Relaxed structures from a DFT study of B on C's site at the double Shockley stacking fault (6,2) on (0001) in SiC (P63mc); 4H polytype

They can include metastable forms, forms that only their symmetry keeps from distorting, and reference structures, such as a clean host or a free molecule. Many lattices were held, and may come from another functional. Learned potentials proposed many of the starting structures, and made any amorphous part.

A periodic cell with the fault and a point defect at one site (1 B, 143 C and 144 Si atoms, charge -1), relaxed in r2SCAN:
288
Lattice="9.2277 -5.3276 0 0 10.6552 0 -1.538 0.8879 30.1994" pbc="T T T"
Si 4.613 -2.664 0.007
Si 7.689 -2.664 0.007
Si -0.001 0 0.007
Si 3.075 0 0.006
Si 6.151 0 0.007
Si 1.537 2.663 0.007
Si 4.613 2.663 0.007
Si 7.689 2.663 0.007
Si 0 5.327 0.007
Si 3.075 5.327 0.007
Si 6.151 5.327 0.007
Si 1.538 7.991 0.006
C 4.615 -2.665 1.893
C 7.691 -2.665 1.893
C 0.001 -0.001 1.893
C 3.077 -0.001 1.893
C 6.153 -0.001 1.893
C 1.539 2.663 1.893
C 4.615 2.663 1.893
C 7.691 2.663 1.893
C 0.001 5.326 1.893
C 3.077 5.326 1.893
C 6.153 5.326 1.893
C 1.539 7.99 1.893
Si 7.691 -4.441 2.525
Si 3.077 -1.777 2.525
Si 6.153 -1.777 2.525
Si 1.539 0.887 2.525
Si 4.615 0.887 2.525
Si 7.691 0.887 2.525
Si 0.001 3.55 2.525
Si 3.077 3.551 2.525
Si 6.153 3.551 2.525
Si 1.539 6.214 2.525
Si 4.615 6.214 2.525
Si 0.001 8.878 2.525
C 7.691 -4.441 4.415
C 3.077 -1.777 4.415
C 6.153 -1.777 4.416
C 1.54 0.886 4.415
C 4.615 0.887 4.415
C 7.691 0.887 4.415
C 0.002 3.55 4.415
C 3.078 3.55 4.415
C 6.153 3.55 4.415
C 1.539 6.214 4.415
C 4.615 6.214 4.415
C 0.002 8.878 4.416
Si 4.615 -2.665 5.042
Si 7.691 -2.665 5.043
Si 0.002 -0.001 5.042
Si 3.078 -0.001 5.042
Si 6.153 -0.001 5.042
Si 1.539 2.662 5.042
Si 4.615 2.662 5.043
Si 7.691 2.662 5.042
Si 0.001 5.326 5.042
Si 3.077 5.326 5.042
Si 6.153 5.326 5.043
Si 1.54 7.99 5.042
C 7.691 -2.665 6.924
C 0.001 -0.001 6.924
C 3.078 -0.002 6.924
C 6.153 -0.001 6.924
C 1.539 2.663 6.924
C 4.615 2.662 6.924
C 7.69 2.663 6.924
C 0.001 5.327 6.924
C 3.077 5.327 6.924
C 6.152 5.326 6.924
C 1.539 7.99 6.924
C 4.615 7.99 6.924
Si 6.153 -3.553 7.561
Si 1.539 -0.889 7.56
Si 4.616 -0.89 7.56
Si 7.691 -0.889 7.56
Si 0.001 1.774 7.561
Si 3.077 1.774 7.56
Si 6.153 1.775 7.562
Si 1.539 4.439 7.56
Si 4.614 4.438 7.56
Si 7.691 4.438 7.56
Si 0.001 7.103 7.56
Si 3.077 7.102 7.562
C 1.54 -0.889 9.447
C 4.618 -0.891 9.446
C 7.691 -0.888 9.447
C 0.001 1.775 9.447
C 3.077 1.774 9.447
C 6.153 1.775 9.45
C 1.539 4.439 9.447
C 4.613 4.437 9.446
C 7.69 4.439 9.447
C 0.001 7.105 9.446
C 3.077 7.102 9.45
C 6.153 7.101 9.447
Si 4.616 -2.666 10.081
Si 7.691 -2.665 10.079
Si 0.001 -0.001 10.079
Si 3.08 -0.003 10.076
Si 6.154 -0.002 10.081
Si 1.54 2.663 10.079
Si 4.614 2.662 10.081
Si 7.691 2.664 10.081
Si 0.001 5.33 10.076
Si 3.076 5.326 10.081
Si 6.15 5.325 10.077
Si 1.539 7.992 10.081
C 4.617 -2.666 11.962
C 7.691 -2.665 11.956
C 0.001 -0.001 11.956
C 3.083 -0.004 11.952
C 6.155 -0.001 11.962
C 1.54 2.663 11.956
C 4.614 2.662 11.962
C 7.691 2.665 11.962
C 0.001 5.333 11.952
C 3.076 5.326 11.962
C 6.148 5.323 11.952
C 1.54 7.992 11.962
Si 3.079 -1.776 12.595
Si 6.156 -1.778 12.597
Si 1.546 0.883 12.588
Si 4.616 0.885 12.595
Si 7.693 0.888 12.595
Si 3.075 3.549 12.597
Si 0.001 3.558 12.587
Si 6.151 3.551 12.595
Si 1.538 6.216 12.595
Si 4.615 6.213 12.595
Si 7.685 6.211 12.588
Si 0.001 8.881 12.597
C 0.001 3.567 14.45
C 3.08 -1.778 14.477
C 6.155 -1.778 14.479
C 1.553 0.879 14.45
C 4.617 0.886 14.476
C 7.692 0.89 14.477
C 3.075 3.55 14.479
C 6.151 3.55 14.477
C 1.539 6.217 14.477
C 4.613 6.213 14.477
C 7.677 6.206 14.45
C 0.001 8.881 14.479
Si 1.54 -0.884 15.111
Si 4.617 -0.89 15.109
Si 7.696 -0.89 15.111
Si 0.001 1.775 15.086
Si 3.073 1.771 15.111
Si 6.153 1.775 15.11
Si 1.534 4.437 15.111
Si 4.613 4.438 15.11
Si 7.69 4.444 15.112
Si 0.002 7.105 15.11
Si 3.077 7.103 15.109
Si 6.157 7.099 15.111
C 4.613 -0.888 16.996
C 7.674 -0.864 16.996
B 0.001 1.775 16.994
C 3.107 1.778 16.997
C 6.153 1.775 16.996
C 4.617 4.44 16.996
C 7.678 4.411 16.997
C 1.556 4.463 16.996
C 0.001 7.101 16.996
C 3.077 7.102 16.996
C 6.123 7.106 16.996
C 1.552 9.739 16.997
Si 7.673 -2.654 17.627
Si 3.072 0.002 17.615
Si 6.148 0.005 17.617
Si 1.556 2.673 17.627
Si 4.623 2.664 17.618
Si 7.688 2.655 17.618
Si 0.001 5.321 17.615
Si 3.081 5.333 17.617
Si 6.158 5.33 17.615
Si 1.542 7.983 17.618
Si 4.607 7.992 17.617
Si 0.001 10.634 17.627
C 4.61 -2.661 19.513
C 7.671 -2.654 19.537
C 3.074 0.001 19.511
C 6.147 0.001 19.513
C 1.556 2.674 19.537
C 4.618 2.667 19.513
C 7.691 2.659 19.514
C 0 5.324 19.51
C 3.081 5.329 19.513
C 6.154 5.329 19.511
C 1.537 7.986 19.513
C 0 10.634 19.537
Si 7.695 -4.437 20.131
Si 3.072 -1.775 20.131
Si 6.147 -1.773 20.142
Si 1.532 0.891 20.13
Si 4.611 0.89 20.131
Si 7.689 0.884 20.131
Si 0 3.545 20.13
Si 3.08 3.554 20.142
Si 6.155 3.553 20.131
Si 1.538 6.211 20.131
Si 4.616 6.218 20.131
Si 0 8.874 20.142
C 3.073 -1.775 22.027
C 6.143 -1.771 22.035
C 1.537 0.888 22.029
C 4.611 0.89 22.027
C 7.688 0.886 22.027
C -0.002 3.552 22.03
C 3.081 3.556 22.036
C 6.152 3.553 22.027
C 1.537 6.214 22.026
C 4.614 6.217 22.027
C 7.688 6.216 22.03
C -0.001 8.871 22.036
Si 6.151 -3.55 22.653
Si 4.609 -0.885 22.655
Si 7.687 -0.889 22.653
Si -0.001 1.776 22.652
Si 3.074 1.778 22.653
Si 6.151 1.776 22.651
Si 1.538 4.438 22.653
Si 4.616 4.442 22.655
Si 7.69 4.44 22.653
Si -0.001 7.099 22.655
Si 3.074 7.104 22.65
Si 1.535 9.767 22.653
C 3.074 7.104 24.55
C 6.15 -3.551 24.552
C 1.536 -0.888 24.551
C 4.61 -0.886 24.553
C 7.688 -0.888 24.552
C -0.002 1.776 24.551
C 3.074 1.777 24.552
C 6.15 1.776 24.55
C 1.537 4.44 24.552
C 4.615 4.441 24.553
C 7.688 4.44 24.551
C -0.002 7.101 24.553
Si 7.688 -4.439 25.17
Si 3.074 -1.776 25.17
Si 6.149 -1.775 25.169
Si 1.536 0.888 25.169
Si 4.612 0.889 25.17
Si 7.688 0.887 25.17
Si -0.002 3.552 25.17
Si 3.075 3.553 25.169
Si 6.151 3.552 25.17
Si 1.537 6.215 25.17
Si 4.613 6.217 25.17
Si -0.001 8.879 25.169
C 7.688 -4.44 27.061
C 3.074 -1.776 27.061
C 6.15 -1.775 27.061
C 1.537 0.888 27.06
C 4.613 0.888 27.061
C 7.688 0.888 27.061
C -0.001 3.552 27.061
C 3.075 3.552 27.06
C 6.151 3.552 27.061
C 1.537 6.216 27.061
C 4.612 6.216 27.061
C -0.001 8.879 27.06
Si 4.613 -2.664 27.689
Si 7.688 -2.664 27.688
Si -0.001 0 27.688
Si 3.075 0 27.689
Si 6.15 0 27.689
Si 1.537 2.664 27.688
Si 4.612 2.664 27.689
Si 7.689 2.664 27.689
Si -0.001 5.328 27.689
Si 3.075 5.328 27.689
Si 6.15 5.328 27.689
Si 1.537 7.992 27.689
C 4.613 -2.664 29.584
C 7.689 -2.664 29.583
C -0.001 0 29.583
C 3.075 0 29.583
C 6.151 0 29.584
C 1.537 2.663 29.583
C 4.613 2.663 29.583
C 7.689 2.663 29.583
C 0 5.327 29.583
C 3.075 5.327 29.583
C 6.151 5.327 29.583
C 1.537 7.991 29.583

A periodic cell with the fault and a point defect at one site (1 B, 143 C and 144 Si atoms, charge -1), relaxed in r2SCAN:
288
Lattice="9.2277 -5.3276 0 0 10.6552 0 -1.538 0.8879 30.1994" pbc="T T T"
Si 4.614 -2.664 0.007
Si 7.69 -2.664 0.007
Si 0.001 0 0.007
Si 3.076 0 0.008
Si 6.152 0 0.007
Si 1.538 2.664 0.008
Si 4.614 2.664 0.007
Si 7.69 2.664 0.007
Si 0.001 5.327 0.007
Si 3.076 5.327 0.007
Si 6.152 5.327 0.007
Si 1.538 7.991 0.007
C 4.615 -2.664 1.891
C 7.691 -2.664 1.891
C 0.001 0 1.892
C 3.077 0 1.892
C 6.153 -0.001 1.891
C 1.539 2.663 1.892
C 4.615 2.663 1.892
C 7.691 2.663 1.891
C 0.001 5.327 1.891
C 3.077 5.327 1.891
C 6.153 5.327 1.891
C 1.539 7.991 1.892
Si 7.69 -4.44 2.526
Si 3.077 -1.776 2.526
Si 6.153 -1.776 2.526
Si 1.539 0.887 2.526
Si 4.615 0.888 2.526
Si 7.691 0.887 2.525
Si 0.001 3.551 2.526
Si 3.077 3.551 2.526
Si 6.153 3.551 2.526
Si 1.539 6.215 2.526
Si 4.615 6.215 2.525
Si 0.001 8.879 2.526
C 7.69 -4.44 4.414
C 3.077 -1.777 4.414
C 6.152 -1.776 4.414
C 1.539 0.887 4.414
C 4.615 0.887 4.414
C 7.691 0.887 4.413
C 0.001 3.551 4.414
C 3.077 3.551 4.414
C 6.153 3.551 4.414
C 1.539 6.215 4.414
C 4.615 6.215 4.413
C 0.001 8.879 4.414
Si 4.615 -2.665 5.043
Si 7.69 -2.664 5.043
Si 0.001 -0.001 5.043
Si 3.077 -0.001 5.043
Si 6.153 0 5.043
Si 1.539 2.664 5.043
Si 4.615 2.664 5.043
Si 7.69 2.663 5.043
Si 0 5.328 5.043
Si 3.077 5.328 5.043
Si 6.152 5.328 5.043
Si 1.539 7.99 5.043
C 7.689 -2.664 6.923
C -0.001 -0.001 6.923
C 3.077 -0.001 6.923
C 6.153 0 6.922
C 1.538 2.664 6.923
C 4.615 2.664 6.923
C 7.69 2.662 6.922
C -0.001 5.328 6.922
C 3.077 5.328 6.922
C 6.151 5.328 6.922
C 1.538 7.991 6.923
C 4.615 7.99 6.922
Si 6.152 -3.552 7.563
Si 1.538 -0.889 7.561
Si 4.617 -0.89 7.559
Si 7.691 -0.888 7.563
Si 0 1.776 7.561
Si 3.077 1.776 7.561
Si 6.152 1.775 7.562
Si 1.538 4.443 7.559
Si 4.614 4.439 7.562
Si 7.687 4.438 7.559
Si 0 7.104 7.563
Si 3.076 7.104 7.562
C 6.153 -3.553 9.449
C 1.538 -0.889 9.445
C 4.62 -0.892 9.44
C 7.692 -0.889 9.449
C 0 1.776 9.444
C 3.076 1.776 9.445
C 6.151 1.774 9.449
C 1.538 4.446 9.44
C 4.612 4.439 9.449
C 7.684 4.436 9.44
C 0 7.105 9.449
C 3.077 7.105 9.449
Si 4.616 -2.664 10.082
Si 7.693 -2.666 10.083
Si 3.083 -0.004 10.074
Si 6.153 -0.002 10.081
Si 1.538 2.671 10.074
Si 4.612 2.662 10.083
Si 7.688 2.664 10.081
Si 0.002 5.329 10.082
Si 3.075 5.329 10.082
Si 6.152 5.325 10.081
Si 1.538 7.994 10.083
Si -0.006 10.651 10.074
C 3.09 -0.008 11.936
C 1.538 2.679 11.936
C -0.013 10.647 11.936
C 4.616 -2.665 11.963
C 7.692 -2.665 11.965
C 6.154 -0.002 11.963
C 4.612 2.662 11.965
C 7.688 2.663 11.963
C 0 5.33 11.963
C 3.076 5.33 11.963
C 6.15 5.326 11.963
C 1.538 7.993 11.965
Si 3.078 -1.771 12.598
Si 6.154 -1.777 12.596
Si 1.538 0.888 12.573
Si 4.61 0.884 12.598
Si 7.69 0.888 12.596
Si 0.005 3.55 12.598
Si 3.071 3.55 12.598
Si 6.15 3.55 12.596
Si 1.538 6.217 12.596
Si 4.614 6.215 12.596
Si 7.694 6.212 12.598
Si -0.001 8.884 12.598
C 6.15 -1.775 14.482
B 1.539 0.887 14.481
C 4.644 0.89 14.483
C 7.69 0.887 14.482
C -0.017 3.576 14.483
C 3.094 3.575 14.483
C 6.154 3.553 14.482
C 1.539 6.213 14.482
C 4.614 6.215 14.482
C 7.661 6.218 14.483
C -0.011 8.852 14.483
C 3.089 8.852 14.483
Si 4.609 -0.886 15.101
Si 7.686 -0.882 15.104
Si -0.016 1.786 15.114
Si 3.093 1.785 15.114
Si 6.16 1.777 15.104
Si 1.539 4.433 15.101
Si 4.619 4.446 15.104
Si 7.695 4.442 15.101
Si -0.003 7.096 15.104
Si 3.08 7.096 15.104
Si 6.144 7.104 15.104
Si 1.539 9.747 15.114
C 6.149 -3.549 17
C 4.612 -0.887 16.997
C 7.686 -0.887 17
C -0.017 1.786 17.023
C 3.095 1.785 17.023
C 6.156 1.778 17
C 1.539 4.436 16.997
C 4.619 4.441 17
C 7.693 4.441 16.997
C 0.002 7.098 17
C 3.076 7.098 17
C 1.539 9.746 17.023
Si 4.611 -2.663 17.618
Si 7.686 -2.662 17.629
Si 0.006 0.003 17.617
Si 3.072 0.002 17.617
Si 6.15 0.002 17.618
Si 1.539 2.657 17.617
Si 4.619 2.666 17.629
Si 7.694 2.665 17.618
Si 0 5.323 17.618
Si 3.077 5.323 17.618
Si 6.156 5.329 17.618
Si 1.539 7.986 17.629
C 4.612 -2.664 19.514
C 7.684 -2.66 19.523
C 0 -0.001 19.517
C 3.077 -0.001 19.517
C 6.151 0.001 19.514
C 1.539 2.664 19.517
C 4.621 2.667 19.523
C 7.692 2.664 19.514
C 0 5.325 19.514
C 3.077 5.325 19.514
C 6.154 5.329 19.514
C 1.539 7.983 19.523
Si 7.691 -4.438 20.135
Si 3.075 -1.776 20.135
Si 6.149 -1.774 20.137
Si 1.538 0.888 20.134
Si 4.614 0.889 20.135
Si 7.69 0.888 20.132
Si -0.001 3.55 20.135
Si 3.077 3.55 20.135
Si 6.156 3.553 20.137
Si 1.539 6.211 20.137
Si 4.614 6.215 20.132
Si 0.002 8.879 20.135
C 7.689 -4.439 22.028
C 3.075 -1.776 22.028
C 6.149 -1.774 22.029
C 1.538 0.888 22.028
C 4.614 0.888 22.028
C 7.689 0.888 22.026
C -0.001 3.552 22.028
C 3.076 3.552 22.028
C 6.154 3.553 22.029
C 1.538 6.213 22.029
C 4.614 6.216 22.026
C 0 8.879 22.028
Si 6.151 -3.551 22.653
Si 1.538 -0.888 22.654
Si 4.612 -0.887 22.655
Si 7.689 -0.888 22.653
Si 0 1.776 22.653
Si 3.076 1.776 22.653
Si 6.152 1.777 22.653
Si 1.538 4.439 22.655
Si 4.614 4.44 22.653
Si 7.691 4.441 22.655
Si 0 7.103 22.653
Si 3.075 7.103 22.653
C 6.151 -3.551 24.55
C 7.689 -0.887 24.55
C 6.152 1.776 24.55
C 4.614 4.44 24.55
C 0 7.104 24.55
C 3.076 7.104 24.55
C 1.537 -0.888 24.55
C 4.613 -0.887 24.551
C 0 1.776 24.55
C 3.076 1.776 24.55
C 1.538 4.439 24.551
C 7.69 4.44 24.551
Si 7.689 -4.439 25.171
Si 3.075 -1.776 25.171
Si 6.151 -1.775 25.17
Si 1.538 0.888 25.171
Si 4.614 0.888 25.171
Si 7.689 0.888 25.17
Si 0 3.552 25.171
Si 3.076 3.552 25.171
Si 6.152 3.552 25.17
Si 1.538 6.215 25.17
Si 4.614 6.216 25.17
Si 0 8.879 25.171
C 7.69 -4.439 27.059
C 3.076 -1.776 27.059
C 6.152 -1.776 27.059
C 1.538 0.888 27.059
C 4.614 0.888 27.059
C 7.69 0.888 27.059
C 0 3.552 27.059
C 3.076 3.552 27.059
C 6.152 3.552 27.059
C 1.538 6.216 27.059
C 4.614 6.216 27.059
C 0 8.879 27.059
Si 4.614 -2.664 27.689
Si 7.69 -2.664 27.689
Si 0 0 27.689
Si 3.076 0 27.689
Si 6.152 0 27.689
Si 1.538 2.664 27.689
Si 4.614 2.664 27.689
Si 7.69 2.664 27.689
Si 0 5.328 27.689
Si 3.076 5.328 27.689
Si 6.152 5.328 27.689
Si 1.538 7.991 27.689
C 4.614 -2.664 29.582
C 7.69 -2.664 29.582
C 0.001 0 29.582
C 3.076 0 29.582
C 6.152 0 29.582
C 1.538 2.664 29.582
C 4.614 2.664 29.582
C 7.69 2.664 29.582
C 0 5.327 29.582
C 3.076 5.327 29.582
C 6.152 5.327 29.582
C 1.538 7.991 29.582

A periodic cell with the fault and a point defect at one site (1 B, 143 C and 144 Si atoms, charge -1), relaxed in r2SCAN:
288
Lattice="9.2277 -5.3276 0 0 10.6552 0 -1.538 0.8879 30.1994" pbc="T T T"
Si 4.614 -2.664 0.006
Si 7.69 -2.664 0.006
Si 0 0 0.006
Si 3.076 0 0.005
Si 6.152 0 0.006
Si 1.538 2.663 0.005
Si 4.614 2.663 0.005
Si 7.69 2.663 0.006
Si 0 5.327 0.006
Si 3.076 5.327 0.006
Si 6.152 5.327 0.006
Si 1.538 7.991 0.006
C 4.615 -2.665 1.895
C 7.691 -2.665 1.895
C 0.001 -0.001 1.895
C 3.077 -0.001 1.894
C 6.153 -0.001 1.895
C 1.539 2.662 1.894
C 4.615 2.662 1.894
C 7.691 2.663 1.895
C 0.001 5.326 1.895
C 3.077 5.326 1.895
C 6.153 5.326 1.895
C 1.539 7.99 1.895
Si 7.691 -4.441 2.525
Si 3.077 -1.777 2.525
Si 6.153 -1.777 2.525
Si 1.539 0.887 2.524
Si 4.615 0.887 2.524
Si 7.691 0.887 2.524
Si 0.001 3.55 2.525
Si 3.077 3.55 2.524
Si 6.153 3.55 2.525
Si 1.539 6.214 2.525
Si 4.615 6.214 2.525
Si 0.001 8.878 2.524
C 7.691 -4.441 4.417
C 3.077 -1.777 4.417
C 6.153 -1.778 4.417
C 1.539 0.886 4.417
C 4.615 0.886 4.417
C 7.691 0.886 4.417
C 0.001 3.55 4.417
C 3.077 3.55 4.417
C 6.153 3.55 4.417
C 1.539 6.214 4.417
C 4.615 6.214 4.417
C 0.001 8.878 4.417
Si 4.615 -2.665 5.042
Si 7.691 -2.666 5.042
Si 0.001 -0.002 5.042
Si 3.077 -0.001 5.042
Si 6.153 -0.002 5.042
Si 1.539 2.662 5.042
Si 4.615 2.662 5.042
Si 7.691 2.662 5.042
Si 0.001 5.326 5.042
Si 3.077 5.326 5.042
Si 6.153 5.326 5.042
Si 1.539 7.99 5.042
C 4.615 -2.665 6.926
C 7.69 -2.665 6.926
C 0.001 -0.001 6.926
C 3.077 -0.001 6.926
C 6.153 -0.001 6.926
C 1.539 2.662 6.926
C 4.615 2.662 6.926
C 7.691 2.662 6.926
C 0.001 5.326 6.926
C 3.077 5.327 6.926
C 6.153 5.326 6.926
C 1.539 7.99 6.926
Si 6.152 -3.553 7.561
Si 1.539 -0.889 7.56
Si 4.615 -0.889 7.561
Si 7.691 -0.889 7.56
Si 0.001 1.774 7.56
Si 3.077 1.775 7.561
Si 6.153 1.774 7.56
Si 1.539 4.438 7.56
Si 4.614 4.438 7.56
Si 7.69 4.438 7.56
Si 0.001 7.102 7.56
Si 3.077 7.102 7.561
C 1.539 -0.888 9.448
C 4.615 -0.889 9.45
C 7.691 -0.889 9.448
C 0.001 1.775 9.449
C 3.077 1.775 9.449
C 6.153 1.775 9.449
C 1.539 4.439 9.449
C 4.614 4.438 9.448
C 7.69 4.438 9.449
C 0.001 7.103 9.449
C 3.077 7.103 9.449
C 6.152 7.102 9.45
Si 4.615 -2.665 10.08
Si 7.69 -2.665 10.079
Si 0 -0.001 10.079
Si 3.077 -0.001 10.079
Si 6.154 -0.002 10.078
Si 1.539 2.663 10.079
Si 4.615 2.662 10.079
Si 7.691 2.663 10.08
Si 0.001 5.327 10.079
Si 3.077 5.327 10.079
Si 6.151 5.326 10.078
Si 1.539 7.992 10.078
C 4.614 -2.665 11.962
C 7.69 -2.665 11.959
C 0 -0.001 11.959
C 3.077 -0.001 11.959
C 6.155 -0.002 11.959
C 1.539 2.663 11.96
C 4.615 2.662 11.959
C 7.69 2.663 11.962
C 0.001 5.327 11.959
C 3.076 5.327 11.959
C 6.15 5.326 11.959
C 1.539 7.994 11.959
Si 3.076 -1.775 12.595
Si 6.154 -1.777 12.595
Si 1.539 0.887 12.593
Si 4.618 0.885 12.591
Si 7.692 0.887 12.595
Si 0 3.551 12.593
Si 3.077 3.551 12.593
Si 6.151 3.55 12.595
Si 1.539 6.218 12.591
Si 4.613 6.214 12.595
Si 7.687 6.213 12.591
Si 0.001 8.88 12.595
C 3.077 -1.775 14.477
C 6.154 -1.778 14.476
C 1.539 0.887 14.471
C 4.621 0.884 14.466
C 7.692 0.887 14.477
C 0.001 3.551 14.471
C 3.077 3.551 14.471
C 6.151 3.55 14.477
C 1.539 6.221 14.466
C 4.613 6.214 14.477
C 7.685 6.212 14.467
C 0.001 8.88 14.476
Si 1.539 -0.885 15.111
Si 4.617 -0.888 15.109
Si 7.693 -0.89 15.111
Si -0.006 1.771 15.102
Si 3.083 1.772 15.102
Si 6.153 1.774 15.109
Si 1.539 4.446 15.102
Si 4.612 4.438 15.111
Si 7.689 4.44 15.11
Si 0.002 7.104 15.109
Si 3.075 7.104 15.109
Si 6.152 7.101 15.109
C 1.539 -0.886 16.993
C 4.617 -0.889 16.991
C 7.693 -0.889 16.993
C -0.013 1.767 16.964
C 3.091 1.768 16.964
C 6.155 1.774 16.991
C 4.612 4.438 16.994
C 7.688 4.438 16.991
C 1.538 4.456 16.964
C 0.001 7.106 16.991
C 3.077 7.106 16.991
C 6.15 7.102 16.991
Si 4.615 -2.664 17.624
Si 7.694 -2.668 17.625
Si -0.001 0.005 17.626
Si 3.078 0.005 17.626
Si 6.155 -0.001 17.624
Si 1.538 2.664 17.6
Si 4.611 2.66 17.626
Si 7.691 2.664 17.624
Si 0.006 5.326 17.626
Si 3.071 5.326 17.626
Si 6.15 5.326 17.624
Si 1.539 7.993 17.624
C 4.613 -2.663 19.51
C 7.659 -2.661 19.511
C 3.089 -0.027 19.511
C 6.15 0.001 19.51
B 1.538 2.664 19.508
C 4.644 2.667 19.511
C 7.69 2.664 19.51
C 6.154 5.329 19.51
C -0.018 5.352 19.511
C 3.093 5.352 19.511
C 1.538 7.989 19.51
C -0.013 10.628 19.511
Si 7.694 -4.436 20.129
Si 6.143 -1.774 20.131
Si 1.538 0.868 20.14
Si 4.609 0.891 20.129
Si 7.685 0.895 20.131
Si -0.018 3.562 20.14
Si 3.093 3.562 20.14
Si 6.16 3.553 20.131
Si 1.538 6.21 20.129
Si 4.619 6.222 20.131
Si -0.003 8.872 20.131
Si 3.079 8.872 20.132
C 7.691 -4.437 22.024
C 6.147 -1.772 22.026
C 1.537 0.868 22.049
C 4.611 0.89 22.024
C 7.684 0.89 22.026
C -0.019 3.563 22.049
C 3.093 3.563 22.05
C 6.155 3.556 22.026
C 1.537 6.213 22.024
C 4.618 6.218 22.026
C 0 8.875 22.026
C 3.074 8.875 22.026
Si 6.153 -3.548 22.65
Si 4.609 -0.886 22.65
Si 0.004 1.78 22.648
Si 3.07 1.779 22.648
Si 6.148 1.78 22.65
Si 1.537 4.434 22.648
Si 7.693 4.441 22.649
Si -0.002 7.101 22.65
Si 3.076 7.1 22.65
Si 7.684 -0.885 22.66
Si 4.618 4.443 22.66
Si 1.537 9.763 22.66
C 6.152 -3.549 24.55
C 4.61 -0.887 24.551
C 7.682 -0.883 24.559
C -0.001 1.776 24.552
C 3.075 1.777 24.552
C 6.15 1.779 24.551
C 1.537 4.441 24.552
C 4.62 4.444 24.559
C 7.692 4.441 24.55
C -0.002 7.102 24.551
C 3.076 7.102 24.55
C 1.537 9.76 24.559
Si 7.691 -4.438 25.168
Si 6.149 -1.773 25.171
Si 1.537 0.887 25.166
Si 4.611 0.89 25.168
Si 7.686 0.89 25.171
Si -0.003 3.553 25.166
Si 3.077 3.553 25.166
Si 6.154 3.554 25.171
Si 1.537 6.214 25.168
Si 4.616 6.217 25.171
Si 0 8.877 25.171
Si 3.075 8.877 25.171
C 7.689 -4.44 27.061
C 3.076 -1.776 27.063
C 6.15 -1.776 27.063
C 1.537 0.888 27.061
C 4.613 0.888 27.061
C 7.689 0.89 27.063
C -0.001 3.552 27.061
C 3.076 3.552 27.061
C 6.153 3.552 27.063
C 1.537 6.216 27.061
C 4.614 6.217 27.063
C -0.001 8.879 27.063
Si 4.613 -2.663 27.69
Si 7.689 -2.664 27.687
Si 0 0 27.687
Si 3.075 0 27.687
Si 6.151 0 27.688
Si 1.537 2.664 27.686
Si 4.613 2.664 27.687
Si 7.689 2.664 27.69
Si -0.001 5.328 27.687
Si 3.075 5.328 27.687
Si 6.151 5.328 27.688
Si 1.538 7.992 27.688
C 4.614 -2.664 29.586
C 7.69 -2.664 29.584
C 0 0 29.584
C 3.076 0 29.584
C 6.152 0 29.585
C 1.538 2.663 29.584
C 4.614 2.663 29.584
C 7.69 2.663 29.586
C 0 5.327 29.584
C 3.076 5.327 29.584
C 6.152 5.327 29.585
C 1.538 7.991 29.585
